Relaxed crystal structures

LiGeTaO5 (Cc), relaxed in r2SCAN:
{"group": "Cc", "cell": {"a": 7.186, "b": 8.442, "c": 7.44, "beta": 115.19}, "sites": [["Li", "4a", 0.864, 0.7899, 0.119], ["Ta", "4a", -0.0104, 0.4961, 0.977], ["Ge", "4a", -0.0074, 0.1576, 0.2364], ["O", "4a", -0.01, 0.5744, 0.2327], ["O", "4a", 0.2009, 0.0443, 0.3902], ["O", "4a", 0.799, 0.0278, 0.0927], ["O", "4a", 0.0707, 0.2791, 0.0906], ["O", "4a", 0.9317, 0.2781, 0.3955]]}

Li4HfGeN4 (P21/m), relaxed in r2SCAN:
{"group": "P2_1/m", "cell": {"a": 5.764, "b": 6.611, "c": 5.265, "beta": 89.66}, "sites": [["Hf", "2c", 0, 0, 0.5], ["Ge", "2e", 0.173, 0.25, 0.103], ["Li", "2e", 0.7978, 0.25, 0.8711], ["Li", "4f", 0.6373, 0.0218, 0.1606], ["Li", "2e", 0.4598, 0.25, 0.5068], ["N", "2e", 0.8655, 0.25, 0.2661], ["N", "2e", 0.1539, 0.25, 0.7464], ["N", "4f", 0.3038, 0.0202, 0.2444]]}

Li4ThGeN4 (P21/m), relaxed in r2SCAN:
{"group": "P2_1/m", "cell": {"a": 5.783, "b": 7.305, "c": 5.689, "beta": 87.14}, "sites": [["Th", "2c", 0, 0, 0.5], ["Ge", "2e", 0.1534, 0.25, 0.0903], ["Li", "2e", 0.7674, 0.25, 0.896], ["Li", "4f", 0.6344, -0.0099, 0.1455], ["Li", "2e", 0.486, 0.25, 0.3774], ["N", "2e", 0.8452, 0.25, 0.256], ["N", "2e", 0.1464, 0.25, 0.761], ["N", "4f", 0.303, 0.043, 0.2095]]}

LiGeIrO4 (Imma), relaxed in r2SCAN:
{"group": "Imma", "cell": {"a": 5.752, "b": 6.212, "c": 8.407}, "sites": [["Ir", "4a", 0, 0, 0], ["Ge", "4d", 0.25, 0.25, 0.75], ["Li", "4e", 0, 0.25, 0.3774], ["O", "8h", 0, 0.9601, 0.2439], ["O", "8i", 0.2312, 0.25, 0.9734]]}

LiGeIrO4 (Imma), relaxed in r2SCAN:
{"group": "Imma", "cell": {"a": 5.675, "b": 6.089, "c": 8.202}, "sites": [["Ir", "4a", 0, 0, 0], ["Li", "4d", 0.25, 0.25, 0.75], ["Ge", "4e", 0, 0.25, 0.3584], ["O", "8h", 0, 0.0015, 0.2511], ["O", "8i", 0.2458, 0.25, 0.0058]]}

LiLuGeO4 (Cmcm), relaxed in r2SCAN:
{"group": "Cmcm", "cell": {"a": 5.801, "b": 8.79, "c": 6.583}, "sites": [["Lu", "4a", 0, 0, 0], ["Ge", "4c", 0, 0.3525, 0.25], ["Li", "4c", 0, 0.6614, 0.25], ["O", "8f", 0, 0.2474, 0.0276], ["O", "8g", 0.239, 0.4823, 0.25]]}

LiTlGeCl4 (Cc), relaxed in r2SCAN:
{"group": "Cc", "cell": {"a": 4.497, "b": 12.205, "c": 13.72, "beta": 90.2}, "sites": [["Tl", "4a", 0, 0.4087, 0.25], ["Ge", "4a", 0.0843, 0.1538, 0.0498], ["Li", "4a", 0.1353, 0.1335, 0.4255], ["Cl", "4a", 0.0009, 0.0735, 0.2728], ["Cl", "4a", 0.9324, 0.5181, -0.0038], ["Cl", "4a", 0.9551, 0.2084, 0.5815], ["Cl", "4a", 0.0012, 0.2255, 0.8904]]}

LiTlCdCl4 (Cmc21), relaxed in r2SCAN:
{"group": "Cmc2_1", "cell": {"a": 3.963, "b": 13.975, "c": 12.879}, "sites": [["Li", "4a", 0, 0.1881, 0], ["Tl", "4a", 0, 0.4184, 0.1685], ["Cd", "4a", 0, 0.1447, 0.342], ["Cl", "4a", 0, 0.0897, 0.1512], ["Cl", "4a", 0, 0.2181, 0.5284], ["Cl", "4a", 0, 0.223, 0.8131], ["Cl", "4a", 0, 0.4728, 0.8933]]}

LiThGeF7 (P1), relaxed in r2SCAN:
{"group": "P1", "cell": {"a": 6.495, "b": 6.167, "c": 3.766, "alpha": 89.94, "beta": 104.63, "gamma": 94.87}, "sites": [["Th", "1a", 0, 0, 0], ["Ge", "1a", 0.4206, 0.6001, 0.8466], ["Li", "1a", -0.1245, 0.4402, 0.437], ["F", "1a", -0.0201, 0.3704, -0.0127], ["F", "1a", 0.6614, 0.8041, -0.1456], ["F", "1a", 0.316, 0.8127, 1.1288], ["F", "1a", 0.9819, 0.746, 0.4927], ["F", "1a", 0.2078, 0.121, 0.5883], ["F", "1a", 0.8046, 0.1149, 0.4148], ["F", "1a", 0.5853, 0.4869, 0.2662]]}

LiLuGeO4 (Imma), relaxed in r2SCAN:
{"group": "Imma", "cell": {"a": 5.93, "b": 6.544, "c": 8.193}, "sites": [["Lu", "4a", 0, 0, 0], ["Li", "4d", 0.25, 0.25, 0.75], ["Ge", "4e", 0, 0.25, 0.3812], ["O", "8h", 0, 0.0241, 0.2652], ["O", "8i", 0.2517, 0.25, -0.0078]]}

LiAuGeO4 (C2/c), relaxed in r2SCAN:
{"group": "C2/c", "cell": {"a": 6.612, "b": 8.488, "c": 6.501, "beta": 110.08}, "sites": [["Au", "4a", 0, 0, 0], ["Ge", "4e", 0, 0.3445, 0.25], ["Li", "4e", 0, 0.6691, 0.25], ["O", "8f", 0.999, 0.2341, 0.0205], ["O", "8f", 0.1997, 0.4921, 0.2968]]}

Li2PbGeI6 (P-1), relaxed in r2SCAN:
{"group": "P-1", "cell": {"a": 7.563, "b": 13.076, "c": 7.625, "alpha": 92.42, "beta": 95.68, "gamma": 91.05}, "sites": [["Pb", "1a", 0, 0, 0], ["Pb", "1b", 0, 0, 0.5], ["Ge", "2i", -0.012, 0.3425, -0.0321], ["Li", "2i", 0.5219, 0.1888, 0.4206], ["Li", "1e", 0.5, 0.5, 0], ["Li", "1h", 0.5, 0.5, 0.5], ["I", "2i", 0.3444, 0.0021, 0.2825], ["I", "2i", 0.839, 0.1751, 0.248], ["I", "2i", 0.3594, 0.3513, 0.2535], ["I", "2i", 0.8486, 0.5066, 0.2165], ["I", "2i", 0.3362, 0.6679, 0.253], ["I", "2i", 0.8257, 0.8243, 0.2215]]}
